Relaxed structures from a DFT study of one Ti atom on free-standing pristine monolayer 1H-MoSe2

They can include metastable forms and reference structures, such as a clean host or a free molecule. Learned potentials proposed many of the starting structures, and made any amorphous part.

A slab (Mo27Se54Ti, net moment 2 μB), relaxed in r2SCAN+rVV10:
82
Lattice="14.8664 8.5831 0 -14.8664 8.5831 0 0 0 17" pbc="T T F"
Se 3.309 3.814 6.046
Se 6.614 3.818 6.047
Se -8.265 6.67 6.047
Se -4.958 6.668 6.044
Se -1.652 6.667 6.045
Se 1.656 6.678 6.039
Se 4.961 6.679 6.045
Se -9.911 9.535 6.049
Se -6.61 9.531 6.039
Se -3.302 9.53 6.044
Se 0.002 9.535 6.047
Se 3.306 9.542 6.046
Se -3.305 3.8 6.069
Se 0.004 3.813 6.053
Se 8.272 6.684 6.07
Se -13.206 9.535 6.058
Se 6.613 9.541 6.06
Se 9.916 9.533 6.083
Se 13.218 9.524 6.118
Se -4.953 12.394 6.051
Se -1.647 12.387 6.053
Se 1.641 12.406 6.064
Se 4.946 12.403 6.057
Se 8.257 12.39 6.06
Se -3.289 15.263 6.119
Se -0.032 15.276 6.131
Se 3.288 15.264 6.067
Mo 0.043 1.923 7.722
Mo 3.311 1.912 7.713
Mo -8.263 4.769 7.712
Mo -4.96 4.773 7.713
Mo -1.65 4.771 7.716
Mo 1.66 4.778 7.702
Mo 4.96 4.771 7.702
Mo -9.907 7.628 7.71
Mo -6.61 7.626 7.7
Mo -3.305 7.623 7.701
Mo 0.003 7.625 7.7
Mo 3.306 7.632 7.7
Mo 6.601 7.63 7.713
Mo -13.197 7.664 7.737
Mo -8.255 10.489 7.701
Mo -4.961 10.478 7.701
Mo -1.652 10.479 7.71
Mo 1.655 10.486 7.708
Mo 4.952 10.492 7.712
Mo 8.257 10.491 7.73
Mo -6.607 13.348 7.716
Mo -3.294 13.302 7.717
Mo -0.022 13.313 7.732
Mo 3.298 13.354 7.724
Mo 9.896 7.642 7.753
Mo 13.188 7.649 7.801
Mo 11.544 10.498 7.753
Se 1.68 0.978 9.398
Se -6.614 3.825 9.375
Se -3.313 3.847 9.382
Se 0.018 3.843 9.371
Se 3.312 3.825 9.363
Se -11.545 6.68 9.38
Se -8.255 6.677 9.366
Se -4.959 6.683 9.363
Se -1.65 6.682 9.363
Se 1.656 6.681 9.359
Se 4.948 6.674 9.364
Se 8.229 6.666 9.383
Se -9.899 9.539 9.364
Se -6.61 9.529 9.359
Se -3.309 9.523 9.36
Se 0.003 9.524 9.362
Se 3.304 9.531 9.365
Se 6.595 9.536 9.375
Se 9.892 9.548 9.414
Se -8.263 12.392 9.364
Se -4.968 12.368 9.37
Se -1.658 12.358 9.395
Se 1.655 12.378 9.378
Se 4.955 12.397 9.373
Se 0.04 15.231 9.438
Se -1.629 1.074 9.464
Se -3.384 15.181 9.456
Ti 13.147 7.674 10.961

A slab (Mo27Se54Ti), relaxed in r2SCAN+rVV10:
82
Lattice="14.8664 8.5831 0 -14.8664 8.5831 0 0 0 17" pbc="T T F"
Se -6.625 3.824 6.255
Se -3.308 3.818 6.284
Se 3.298 3.806 6.293
Se 6.619 3.822 6.264
Se 1.649 6.648 6.271
Se -8.287 6.688 6.272
Se -4.968 6.682 6.251
Se -1.651 6.651 6.269
Se 4.963 6.673 6.255
Se 8.287 6.685 6.268
Se -9.923 9.537 6.295
Se -6.608 9.546 6.255
Se -3.305 9.532 6.254
Se -0.001 9.519 6.256
Se 3.301 9.526 6.251
Se 6.601 9.54 6.252
Se 9.909 9.537 6.283
Se -4.934 12.415 6.269
Se -1.653 12.396 6.285
Se 1.648 12.397 6.288
Se 4.932 12.412 6.271
Se 1.62 0.935 6.432
Se -1.656 0.965 6.384
Se -0.001 3.752 6.362
Se -3.226 15.299 6.374
Se 0.002 15.264 6.405
Se 3.248 15.289 6.363
Mo -8.27 4.774 7.923
Mo -4.979 4.785 7.918
Mo 4.97 4.779 7.925
Mo 8.271 4.776 7.925
Mo -6.613 7.637 7.915
Mo -3.31 7.625 7.912
Mo -0.001 7.618 7.923
Mo 3.307 7.622 7.914
Mo 6.613 7.631 7.913
Mo -8.244 10.498 7.925
Mo -4.954 10.494 7.915
Mo -1.653 10.467 7.92
Mo 1.654 10.464 7.918
Mo 4.948 10.488 7.912
Mo 8.238 10.503 7.918
Mo -3.361 1.943 7.966
Mo 3.35 1.938 7.981
Mo -1.666 4.775 7.959
Mo 1.664 4.775 7.963
Mo -9.903 7.635 7.965
Mo 9.9 7.645 7.955
Mo -3.296 13.327 7.958
Mo -0.005 13.283 7.97
Mo 3.301 13.339 7.962
Mo -0.043 1.881 8.074
Mo 13.292 7.699 8.052
Mo 1.624 16.194 8.085
Se -6.625 3.824 9.578
Se 6.624 3.826 9.58
Se -3.355 3.872 9.605
Se -0.005 3.861 9.64
Se 3.345 3.868 9.615
Se -8.24 6.671 9.594
Se -4.967 6.69 9.572
Se -1.662 6.694 9.59
Se 1.658 6.695 9.593
Se 4.966 6.688 9.574
Se 8.248 6.676 9.592
Se 11.561 6.675 9.612
Se -9.847 9.548 9.614
Se -6.594 9.54 9.575
Se -3.312 9.523 9.571
Se -0.001 9.516 9.578
Se 3.309 9.521 9.572
Se 6.592 9.537 9.57
Se 9.841 9.551 9.604
Se -1.676 12.327 9.61
Se 1.673 12.326 9.607
Se -4.965 12.387 9.594
Se 4.966 12.379 9.591
Se 3.348 15.229 9.649
Se -1.862 1.112 9.832
Se -13.029 9.642 9.811
Se 0.04 14.993 9.846
Ti -0.025 17.148 10.749

A slab (Mo27Se54Ti, net moment 2 μB), relaxed in r2SCAN+rVV10:
82
Lattice="14.8664 8.5831 0 -14.8664 8.5831 0 0 0 17" pbc="T T F"
Se -3.308 3.798 5.87
Se -0.003 3.796 5.867
Se 3.304 3.796 5.867
Se -8.263 6.654 5.872
Se -4.959 6.656 5.871
Se -1.658 6.654 5.871
Se 1.651 6.659 5.868
Se 4.959 6.653 5.872
Se 8.261 6.656 5.872
Se -13.216 9.511 5.866
Se -9.903 9.511 5.861
Se -6.609 9.517 5.872
Se -3.306 9.516 5.871
Se -0.002 9.512 5.874
Se 3.303 9.512 5.874
Se 6.607 9.516 5.871
Se 9.911 9.517 5.872
Se 13.205 9.511 5.862
Se -8.258 12.381 5.871
Se -4.955 12.377 5.871
Se -1.653 12.375 5.871
Se 1.651 12.373 5.873
Se 4.954 12.374 5.871
Se 8.256 12.377 5.87
Se -3.302 15.237 5.873
Se 0 15.233 5.871
Se 3.301 15.233 5.871
Mo -0.018 1.878 7.515
Mo -4.961 4.748 7.529
Mo -1.663 4.75 7.525
Mo 1.65 4.758 7.523
Mo 4.963 4.75 7.526
Mo -9.914 7.61 7.53
Mo -6.61 7.609 7.529
Mo -3.308 7.611 7.53
Mo -0.004 7.604 7.532
Mo 3.305 7.604 7.532
Mo 6.609 7.611 7.53
Mo 9.911 7.609 7.53
Mo -11.546 10.461 7.514
Mo -8.262 10.471 7.529
Mo -4.956 10.47 7.529
Mo -1.654 10.468 7.53
Mo 1.651 10.466 7.531
Mo 4.955 10.468 7.53
Mo 8.257 10.47 7.529
Mo 11.563 10.472 7.529
Mo -6.604 13.331 7.53
Mo -3.304 13.329 7.53
Mo -0.003 13.326 7.531
Mo 3.304 13.326 7.531
Mo 6.605 13.329 7.529
Mo -1.651 16.193 7.531
Mo 1.651 16.178 7.527
Se -3.312 3.796 9.189
Se 0.014 3.783 9.198
Se 3.286 3.781 9.197
Se -8.262 6.654 9.186
Se -4.96 6.656 9.187
Se -1.661 6.657 9.189
Se 1.65 6.657 9.196
Se 4.962 6.657 9.19
Se 8.262 6.656 9.188
Se -13.215 9.532 9.187
Se -9.909 9.514 9.196
Se -6.609 9.517 9.186
Se -3.306 9.517 9.188
Se -0.003 9.513 9.188
Se 3.304 9.513 9.188
Se 6.608 9.517 9.189
Se 9.911 9.517 9.186
Se 13.21 9.515 9.196
Se -8.253 12.379 9.19
Se -4.954 12.376 9.188
Se -1.654 12.374 9.189
Se 1.651 12.373 9.188
Se 4.956 12.374 9.189
Se 8.256 12.376 9.188
Se -3.303 15.237 9.187
Se -0.003 15.23 9.19
Se 3.304 15.231 9.19
Ti 1.658 2.726 11.139

A slab (Mo27Se54Ti), relaxed in r2SCAN+rVV10:
82
Lattice="14.8664 8.5831 0 -14.8664 8.5831 0 0 0 17" pbc="T T F"
Se 3.311 3.82 6.046
Se 4.954 6.678 6.043
Se 8.261 6.678 6.044
Se -6.61 9.53 6.043
Se -3.304 9.528 6.048
Se 3.296 9.539 6.043
Se 6.601 9.54 6.042
Se -8.259 12.396 6.043
Se -4.956 12.392 6.041
Se 4.947 12.403 6.048
Se -1.65 0.955 6.118
Se 1.624 0.969 6.128
Se -6.611 3.819 6.055
Se -3.307 3.812 6.076
Se -0.001 3.784 6.128
Se -8.272 6.678 6.054
Se -4.96 6.668 6.058
Se -1.655 6.654 6.072
Se 1.648 6.669 6.055
Se -9.919 9.537 6.055
Se -0.005 9.525 6.054
Se 9.911 9.541 6.064
Se -1.651 12.394 6.055
Se 1.643 12.399 6.058
Se -3.301 15.257 6.063
Se -0.004 15.258 6.075
Se 3.282 15.268 6.072
Mo 3.334 1.946 7.719
Mo -4.965 4.767 7.724
Mo -1.684 4.764 7.75
Mo 1.7 4.776 7.719
Mo 4.962 4.772 7.706
Mo -9.918 7.631 7.721
Mo -6.615 7.629 7.708
Mo -3.31 7.629 7.714
Mo -0.003 7.624 7.721
Mo 3.303 7.636 7.703
Mo 6.605 7.631 7.699
Mo 9.901 7.624 7.717
Mo -8.255 10.488 7.703
Mo -4.959 10.485 7.701
Mo -1.656 10.483 7.709
Mo 1.648 10.485 7.708
Mo 4.949 10.491 7.701
Mo 8.243 10.49 7.708
Mo 11.531 10.503 7.743
Mo -6.607 13.349 7.699
Mo -3.313 13.338 7.708
Mo -0.007 13.345 7.724
Mo 3.3 13.347 7.714
Mo 6.598 13.352 7.709
Mo -1.657 16.179 7.743
Mo 1.631 16.187 7.75
Mo -0.034 1.888 7.803
Se -3.336 3.822 9.409
Se 3.336 3.834 9.391
Se 0.019 3.881 9.439
Se -8.262 6.674 9.37
Se -4.968 6.683 9.372
Se -1.665 6.693 9.383
Se 1.665 6.691 9.373
Se 4.96 6.684 9.359
Se 8.246 6.669 9.363
Se -13.148 9.521 9.439
Se -9.892 9.542 9.373
Se -6.607 9.536 9.363
Se -3.312 9.538 9.366
Se -0.003 9.536 9.369
Se 3.303 9.538 9.363
Se 6.593 9.534 9.361
Se 9.867 9.528 9.379
Se -8.251 12.398 9.359
Se -4.965 12.387 9.361
Se -1.663 12.383 9.371
Se 1.651 12.385 9.372
Se 4.952 12.391 9.366
Se 8.24 12.396 9.371
Se -3.334 15.225 9.379
Se -0.01 15.228 9.409
Se 3.311 15.239 9.383
Se 13.084 9.462 9.484
Ti -0.055 1.877 10.959

A slab (Mo27Se54Ti, net moment 2 μB), relaxed in r2SCAN+rVV10:
82
Lattice="14.8664 8.5831 0 -14.8664 8.5831 0 0 0 17" pbc="T T F"
Se -0.098 4.168 6.307
Se -13.007 9.297 6.321
Se 1.65 6.875 6.416
Se 3.24 3.763 6.5
Se 4.953 6.693 6.485
Se -9.786 9.443 6.461
Se -0.03 9.607 6.548
Se 3.306 9.62 6.531
Se -8.259 12.377 6.498
Se -8.232 6.628 6.582
Se -4.954 6.627 6.617
Se -1.716 6.737 6.582
Se 8.274 6.686 6.573
Se -6.577 9.494 6.553
Se -3.316 9.538 6.573
Se 6.614 9.551 6.565
Se -4.969 12.389 6.552
Se -1.67 12.418 6.6
Se 1.623 12.442 6.601
Se 4.962 12.416 6.586
Se 8.275 12.381 6.63
Se 3.312 15.2 6.601
Se -3.336 3.721 6.715
Se 11.593 6.723 6.708
Se 9.963 9.537 6.693
Se -0.104 15.278 6.706
Se -1.418 1.08 7.112
Mo 0.866 2.438 7.73
Mo 4.935 4.764 8.116
Mo 1.598 5.028 8.062
Mo 3.304 7.686 8.145
Mo -11.424 10.309 8.107
Mo 8.223 4.746 8.195
Mo -1.694 4.847 8.248
Mo -9.874 7.611 8.221
Mo -6.606 7.608 8.245
Mo 6.573 7.62 8.193
Mo 0.002 7.697 8.184
Mo -8.247 10.465 8.177
Mo -4.969 10.482 8.218
Mo -1.675 10.503 8.238
Mo 1.639 10.515 8.217
Mo 4.951 10.506 8.22
Mo -4.969 4.753 8.318
Mo 9.863 7.608 8.313
Mo -3.328 7.654 8.258
Mo 8.218 10.474 8.277
Mo -3.356 13.305 8.255
Mo -0.028 13.338 8.297
Mo 3.311 13.337 8.265
Mo 6.609 13.335 8.266
Mo 1.651 16.14 8.254
Mo 11.482 10.469 8.496
Mo -1.702 16.137 8.519
Ti -0.751 1.778 9.43
Se 3.231 3.789 9.655
Se 1.666 0.978 9.815
Se 6.536 3.806 9.816
Se 4.905 6.642 9.805
Se 1.682 6.784 9.835
Se 0.094 4.04 9.859
Se 8.161 6.625 9.886
Se -11.531 6.67 9.91
Se -8.255 6.667 9.909
Se -4.97 6.694 9.935
Se -1.638 6.75 9.892
Se -9.858 9.519 9.879
Se -6.621 9.538 9.871
Se 3.299 9.544 9.853
Se 6.543 9.496 9.889
Se -3.328 9.557 9.903
Se -0.007 9.56 9.877
Se -5.035 12.36 9.885
Se -1.695 12.368 9.926
Se 1.654 12.372 9.919
Se 4.954 12.379 9.917
Se -3.29 3.878 10.016
Se 9.737 9.491 10.014
Se 8.225 12.38 9.951
Se -3.455 15.086 9.988
Se 0.056 15.186 10.007
Se 12.663 9.065 10.693

A slab (Mo27Se54Ti, net moment 2 μB), relaxed in r2SCAN+rVV10:
82
Lattice="14.8664 8.5831 0 -14.8664 8.5831 0 0 0 17" pbc="T T F"
Se -9.688 9.387 6.743
Se 9.668 9.404 6.749
Se 12.948 9.423 6.748
Se -0.017 3.973 6.816
Se -8.167 6.585 6.834
Se -4.904 6.627 6.846
Se 4.878 6.631 6.841
Se 8.145 6.599 6.834
Se -1.655 6.835 6.77
Se 1.623 6.876 6.753
Se -13.019 9.457 6.802
Se -6.537 9.487 6.841
Se 6.505 9.489 6.836
Se -3.303 9.583 6.839
Se -0.024 9.648 6.834
Se 3.27 9.592 6.838
Se -8.307 12.34 6.842
Se 8.281 12.331 6.846
Se -4.999 12.386 6.833
Se 4.965 12.388 6.835
Se -1.675 12.459 6.842
Se 1.637 12.459 6.844
Se -0.029 15.326 6.841
Se -3.237 3.724 6.932
Se 3.205 3.729 6.913
Se 11.464 6.644 6.859
Se -11.502 6.652 6.857
Ti -1.317 2.437 8.5
Mo 1.385 2.644 8.499
Mo -4.933 4.715 8.502
Mo 4.915 4.724 8.499
Mo -1.636 5.069 8.5
Mo 1.589 5.151 8.499
Mo -9.778 7.561 8.501
Mo -6.545 7.574 8.502
Mo 6.511 7.579 8.5
Mo 9.754 7.57 8.501
Mo 13.131 7.597 8.501
Mo -3.284 7.679 8.501
Mo 3.26 7.681 8.499
Mo -0.019 7.753 8.5
Mo -11.201 10.185 8.499
Mo 11.191 10.229 8.501
Mo -8.196 10.418 8.5
Mo 8.153 10.404 8.501
Mo -4.945 10.497 8.502
Mo 4.913 10.497 8.501
Mo -1.67 10.56 8.501
Mo 1.627 10.558 8.5
Mo -6.672 13.293 8.5
Mo -3.367 13.34 8.501
Mo 3.328 13.346 8.501
Mo 6.641 13.288 8.502
Mo -0.021 13.419 8.501
Mo 1.681 16.181 8.499
Se -3.236 3.724 10.071
Se 3.204 3.729 10.083
Se 11.464 6.644 10.143
Se -11.503 6.653 10.144
Se -0.015 3.973 10.182
Se -8.168 6.585 10.169
Se -4.903 6.627 10.158
Se 4.877 6.63 10.157
Se 8.144 6.599 10.167
Se -1.653 6.835 10.231
Se 1.624 6.874 10.244
Se -13.019 9.458 10.194
Se -6.538 9.488 10.162
Se 6.504 9.488 10.165
Se -3.303 9.583 10.165
Se -0.023 9.647 10.167
Se 3.269 9.59 10.162
Se -8.308 12.341 10.158
Se 8.28 12.331 10.157
Se -5 12.387 10.17
Se 4.964 12.388 10.167
Se -1.675 12.459 10.16
Se 1.637 12.459 10.157
Se -0.027 15.327 10.159
Se -9.69 9.389 10.257
Se 9.668 9.404 10.254
Se 12.949 9.423 10.254

A slab (Mo27Se54Ti), relaxed in r2SCAN+rVV10:
82
Lattice="14.8664 8.5831 0 -14.8664 8.5831 0 0 0 17" pbc="T T F"
Se -6.603 3.817 6.081
Se 3.297 3.817 6.081
Se 6.608 3.82 6.088
Se -3.303 3.861 6.053
Se -0.003 3.861 6.053
Se -8.266 6.68 6.081
Se -4.966 6.679 6.082
Se -1.653 6.69 6.08
Se 1.661 6.679 6.082
Se 4.96 6.68 6.081
Se 8.273 6.676 6.1
Se -13.202 9.495 6.068
Se -9.915 9.537 6.084
Se -6.613 9.547 6.082
Se -3.307 9.547 6.086
Se 0.001 9.547 6.086
Se 3.308 9.547 6.082
Se 6.61 9.537 6.084
Se 9.897 9.495 6.068
Se 13.214 9.509 6.15
Se -4.949 12.416 6.098
Se -1.653 12.412 6.102
Se 1.643 12.416 6.098
Se 4.953 12.403 6.088
Se 3.288 15.259 6.1
Se 11.635 6.731 6.214
Se -0.075 15.314 6.214
Mo 3.293 1.907 7.734
Mo -3.327 1.959 7.674
Mo 0.021 1.959 7.674
Mo -8.257 4.772 7.74
Mo -4.961 4.772 7.74
Mo -1.653 4.791 7.736
Mo 1.655 4.772 7.74
Mo 4.951 4.772 7.74
Mo -9.913 7.63 7.745
Mo -6.615 7.638 7.739
Mo -3.309 7.634 7.739
Mo 0.003 7.634 7.739
Mo 3.309 7.638 7.739
Mo 6.607 7.63 7.745
Mo -8.267 10.493 7.743
Mo -4.963 10.494 7.744
Mo -1.653 10.491 7.749
Mo 1.657 10.494 7.744
Mo 4.961 10.492 7.743
Mo 8.268 10.49 7.734
Mo 8.253 4.771 7.755
Mo -13.203 7.626 7.785
Mo 9.897 7.626 7.785
Mo -3.303 13.334 7.776
Mo -0.003 13.335 7.776
Mo 3.307 13.354 7.755
Mo 13.214 7.725 7.975
Se 1.604 0.974 9.393
Se 3.308 3.812 9.395
Se 6.596 3.814 9.403
Se -3.306 3.857 9.449
Se 0 3.857 9.449
Se -11.539 6.672 9.424
Se -8.258 6.68 9.399
Se -4.967 6.688 9.393
Se -1.653 6.694 9.396
Se 1.662 6.688 9.393
Se 4.953 6.68 9.399
Se 8.234 6.672 9.424
Se -9.926 9.541 9.4
Se -6.617 9.541 9.4
Se -3.311 9.536 9.4
Se 0.005 9.536 9.4
Se 3.311 9.541 9.4
Se 6.621 9.541 9.4
Se 9.957 9.557 9.393
Se -4.973 12.385 9.418
Se -1.653 12.378 9.432
Se 1.668 12.385 9.418
Se 4.965 12.397 9.403
Se 8.252 12.395 9.395
Se -3.38 15.207 9.464
Se 0.074 15.207 9.464
Ti -1.653 1.909 9.692
Se 13.214 8.602 10.947

A slab (Mo27Se54Ti), relaxed in r2SCAN+rVV10:
82
Lattice="14.8664 8.5831 0 -14.8664 8.5831 0 0 0 17" pbc="T T F"
Se -6.617 9.541 6.048
Se -3.31 9.54 6.042
Se -0.001 9.533 6.045
Se 3.307 9.539 6.042
Se 6.614 9.54 6.048
Se -4.962 12.402 6.043
Se -1.655 12.397 6.043
Se 1.653 12.397 6.043
Se 4.959 12.402 6.043
Se -0.001 15.249 6.046
Se -1.626 0.969 6.128
Se 1.624 0.969 6.127
Se -6.604 3.821 6.057
Se -3.304 3.817 6.075
Se -0.001 3.812 6.118
Se 3.301 3.817 6.076
Se 6.601 3.821 6.058
Se -11.568 6.681 6.055
Se -8.269 6.685 6.054
Se -4.962 6.676 6.055
Se -1.656 6.673 6.063
Se 1.653 6.673 6.064
Se 4.959 6.676 6.055
Se 8.266 6.685 6.054
Se 11.566 6.682 6.055
Se -9.93 9.55 6.072
Se 9.928 9.55 6.072
Mo -3.317 1.937 7.75
Mo 3.314 1.937 7.75
Mo -8.263 4.774 7.708
Mo -4.96 4.777 7.724
Mo -1.68 4.789 7.742
Mo 1.677 4.788 7.743
Mo 4.957 4.777 7.725
Mo 8.261 4.774 7.708
Mo -9.916 7.633 7.721
Mo -6.613 7.636 7.709
Mo -3.313 7.643 7.708
Mo -0.001 7.639 7.717
Mo 3.31 7.643 7.709
Mo 6.611 7.636 7.709
Mo 9.914 7.634 7.721
Mo -8.258 10.495 7.714
Mo -4.96 10.495 7.701
Mo -1.656 10.49 7.699
Mo 1.653 10.49 7.699
Mo 4.958 10.495 7.701
Mo 8.255 10.495 7.714
Mo -3.31 13.348 7.703
Mo -0.001 13.343 7.706
Mo 3.308 13.348 7.703
Mo -1.635 16.166 7.719
Mo 1.632 16.166 7.719
Mo -0.001 1.945 7.803
Se -6.62 3.821 9.372
Se -3.327 3.838 9.409
Se 3.324 3.838 9.409
Se 6.617 3.821 9.372
Se -8.26 6.678 9.369
Se -4.964 6.692 9.371
Se -1.668 6.717 9.379
Se 1.665 6.717 9.379
Se 4.962 6.692 9.371
Se 8.257 6.678 9.37
Se -13.168 9.486 9.439
Se -9.891 9.539 9.383
Se -6.604 9.542 9.366
Se -3.309 9.55 9.361
Se 3.307 9.55 9.361
Se 6.601 9.542 9.366
Se 9.889 9.539 9.383
Se 13.166 9.487 9.439
Se -0.001 9.55 9.363
Se -4.958 12.397 9.363
Se -1.657 12.389 9.359
Se 1.655 12.389 9.359
Se 4.955 12.397 9.363
Se -3.311 15.239 9.373
Se -0.001 15.22 9.391
Se 3.308 15.238 9.373
Se -0.002 3.965 9.484
Ti 0 1.968 10.958

A slab (Mo27Se54Ti, net moment 2 μB), relaxed in r2SCAN+rVV10:
82
Lattice="14.8664 8.5831 0 -14.8664 8.5831 0 0 0 17" pbc="T T F"
Se -6.602 3.821 6.081
Se 3.296 3.821 6.081
Se 6.607 3.824 6.089
Se -3.303 3.866 6.052
Se -0.003 3.866 6.052
Se -8.266 6.685 6.082
Se -4.967 6.684 6.082
Se -1.653 6.696 6.079
Se 1.661 6.684 6.082
Se 4.96 6.685 6.082
Se 8.272 6.681 6.1
Se -13.203 9.499 6.068
Se -9.916 9.541 6.085
Se 6.61 9.541 6.085
Se 9.897 9.499 6.068
Se 13.213 9.513 6.15
Se -6.614 9.551 6.082
Se -3.308 9.552 6.086
Se 0.001 9.552 6.086
Se 3.308 9.551 6.082
Se -4.949 12.421 6.099
Se -1.653 12.417 6.103
Se 1.643 12.421 6.099
Se 4.953 12.407 6.089
Se 3.288 15.264 6.1
Se 11.635 6.735 6.214
Se -0.075 15.319 6.214
Mo 3.292 1.912 7.735
Mo -3.326 1.965 7.674
Mo 0.02 1.965 7.673
Mo -8.256 4.777 7.74
Mo -4.961 4.777 7.74
Mo -1.653 4.796 7.735
Mo 1.655 4.777 7.74
Mo 4.95 4.777 7.74
Mo -9.913 7.634 7.745
Mo -6.615 7.643 7.739
Mo -3.309 7.639 7.738
Mo 0.003 7.639 7.738
Mo 3.309 7.643 7.739
Mo 6.607 7.634 7.745
Mo -8.267 10.497 7.744
Mo -4.963 10.499 7.745
Mo -1.653 10.496 7.749
Mo 1.657 10.499 7.745
Mo 4.961 10.497 7.744
Mo 8.268 10.495 7.735
Mo 8.253 4.776 7.756
Mo -13.202 7.631 7.785
Mo 9.896 7.63 7.785
Mo -3.303 13.339 7.776
Mo -0.003 13.339 7.776
Mo 3.307 13.359 7.756
Mo 13.213 7.729 7.976
Se 1.603 0.978 9.393
Se 3.308 3.816 9.395
Se 6.595 3.819 9.403
Se -3.304 3.862 9.448
Se -0.002 3.862 9.448
Se -11.539 6.677 9.425
Se -8.258 6.684 9.399
Se -4.967 6.692 9.393
Se -1.653 6.699 9.395
Se 1.661 6.692 9.393
Se 4.952 6.684 9.4
Se 8.233 6.677 9.425
Se -9.927 9.545 9.4
Se -6.617 9.546 9.401
Se -3.311 9.541 9.4
Se 0.005 9.541 9.4
Se 3.311 9.546 9.401
Se 6.621 9.545 9.4
Se 9.957 9.562 9.394
Se -4.974 12.389 9.418
Se -1.653 12.382 9.432
Se 1.668 12.39 9.418
Se 4.965 12.402 9.403
Se 8.253 12.4 9.395
Se -3.381 15.212 9.464
Se 0.075 15.212 9.464
Ti -1.653 1.911 9.691
Se 13.214 8.605 10.948

A slab (Mo27Se54Ti, net moment 2 μB), relaxed in r2SCAN+rVV10:
82
Lattice="14.8664 8.5831 0 -14.8664 8.5831 0 0 0 17" pbc="T T F"
Se -1.653 6.895 6.72
Se -13.026 9.427 6.719
Se 9.72 9.428 6.72
Se 3.316 3.792 6.847
Se 8.199 6.631 6.838
Se -8.228 6.657 6.843
Se -4.944 6.698 6.848
Se 1.638 6.699 6.847
Se 4.921 6.657 6.843
Se 11.536 6.675 6.847
Se -9.844 9.508 6.838
Se -6.587 9.54 6.835
Se 3.281 9.54 6.835
Se 6.538 9.509 6.838
Se -3.314 9.61 6.838
Se 0.008 9.61 6.839
Se -8.268 12.378 6.834
Se -4.97 12.415 6.835
Se -1.653 12.435 6.843
Se 1.664 12.415 6.835
Se 4.962 12.378 6.835
Se 8.245 12.376 6.848
Se 3.361 15.214 6.838
Se 0.025 15.258 6.847
Se -3.336 3.833 6.866
Se 0.03 3.833 6.866
Se 13.213 9.501 6.866
Mo 0.399 1.676 8.499
Ti -1.653 2.861 8.5
Mo 4.954 4.744 8.5
Mo -4.999 4.793 8.501
Mo 1.694 4.793 8.5
Mo -1.654 5.23 8.5
Mo -13.134 7.599 8.5
Mo -9.868 7.604 8.5
Mo -6.588 7.641 8.501
Mo 3.281 7.641 8.5
Mo 6.562 7.605 8.5
Mo 9.828 7.599 8.5
Mo -3.29 7.716 8.501
Mo -0.016 7.715 8.501
Mo 11.161 10.26 8.5
Mo -11.497 10.435 8.5
Mo 8.19 10.435 8.5
Mo -8.227 10.48 8.5
Mo -4.963 10.525 8.501
Mo -1.653 10.541 8.501
Mo 1.658 10.525 8.501
Mo 4.921 10.479 8.501
Mo -6.635 13.328 8.5
Mo 3.328 13.328 8.501
Mo 6.606 13.328 8.501
Mo -3.325 13.364 8.5
Mo 0.02 13.364 8.501
Mo -1.653 16.163 8.5
Se -3.335 3.832 10.134
Se 0.03 3.832 10.133
Se 13.214 9.501 10.133
Se 3.316 3.792 10.153
Se 8.2 6.631 10.163
Se -8.228 6.657 10.159
Se -4.944 6.698 10.154
Se 1.638 6.698 10.153
Se 4.921 6.657 10.158
Se 11.536 6.676 10.153
Se -9.844 9.509 10.162
Se -6.588 9.54 10.166
Se 3.281 9.539 10.166
Se 6.538 9.508 10.163
Se -3.315 9.61 10.163
Se 0.008 9.61 10.163
Se -8.269 12.378 10.166
Se -4.97 12.415 10.166
Se -1.653 12.436 10.158
Se 1.663 12.415 10.167
Se 4.962 12.378 10.166
Se 8.245 12.376 10.154
Se 3.361 15.214 10.163
Se 0.025 15.259 10.153
Se -1.653 6.895 10.281
Se -13.026 9.428 10.28
Se 9.72 9.427 10.28

A slab (Mo27Se54Ti), relaxed in r2SCAN+rVV10:
82
Lattice="14.8664 8.5831 0 -14.8664 8.5831 0 0 0 17" pbc="T T F"
Se 0.808 4.282 6.053
Ti -0.828 3.337 7.308
Se 3.384 3.776 7.537
Se 1.658 6.766 7.537
Se 1.61 0.984 7.607
Se -3.342 3.795 7.552
Se -1.647 6.625 7.608
Se -11.575 6.686 7.601
Se -8.263 6.672 7.602
Se -4.957 6.683 7.606
Se 4.972 6.686 7.569
Se 8.261 6.671 7.601
Se -9.897 9.517 7.577
Se -6.603 9.528 7.599
Se -3.301 9.522 7.601
Se 6.603 9.542 7.601
Se 9.894 9.528 7.605
Se 13.177 9.515 7.552
Se -0.01 9.56 7.577
Se 3.305 9.558 7.583
Se -8.241 12.39 7.583
Se -4.956 12.388 7.601
Se -1.657 12.397 7.602
Se 1.646 12.407 7.599
Se 4.946 12.403 7.601
Se 8.242 12.401 7.608
Se -3.31 15.243 7.608
Se 0.004 15.255 7.606
Mo 1.568 4.721 9.025
Mo 4.968 4.778 9.225
Mo -0.005 7.643 9.216
Mo 3.318 7.637 9.225
Mo -11.555 10.481 9.216
Mo -8.261 10.485 9.246
Mo 1.646 10.493 9.246
Mo -0.035 1.862 9.327
Mo -4.962 4.771 9.261
Mo -1.709 4.761 9.327
Mo -13.221 7.638 9.267
Mo -9.913 7.63 9.256
Mo -6.61 7.624 9.261
Mo -3.3 7.621 9.267
Mo 6.605 7.629 9.253
Mo 9.908 7.624 9.263
Mo -4.955 10.483 9.258
Mo -1.653 10.489 9.256
Mo 4.948 10.494 9.257
Mo 8.252 10.492 9.263
Mo 11.542 10.479 9.264
Mo -6.609 13.344 9.257
Mo -3.309 13.341 9.263
Mo -0.006 13.353 9.261
Mo 3.297 13.356 9.258
Mo 6.595 13.353 9.263
Mo -1.654 16.207 9.261
Se 3.218 3.851 10.787
Se 1.64 6.584 10.787
Se -6.616 3.822 10.919
Se -3.344 3.79 10.947
Se 0.023 3.828 10.851
Se 6.586 3.812 10.903
Se -11.566 6.679 10.917
Se -8.267 6.678 10.92
Se -4.956 6.67 10.92
Se -1.623 6.708 10.933
Se 4.942 6.669 10.899
Se 8.251 6.669 10.916
Se -13.173 9.547 10.933
Se -9.92 9.549 10.901
Se -6.614 9.536 10.913
Se -3.303 9.534 10.917
Se 0.006 9.524 10.901
Se 3.29 9.521 10.903
Se 6.596 9.534 10.916
Se 9.898 9.53 10.921
Se 13.172 9.516 10.947
Se -4.963 12.389 10.919
Se -1.654 12.391 10.92
Se 1.647 12.394 10.913
Se 4.943 12.397 10.919
Se -3.303 15.249 10.919
Se -0.006 15.263 10.92
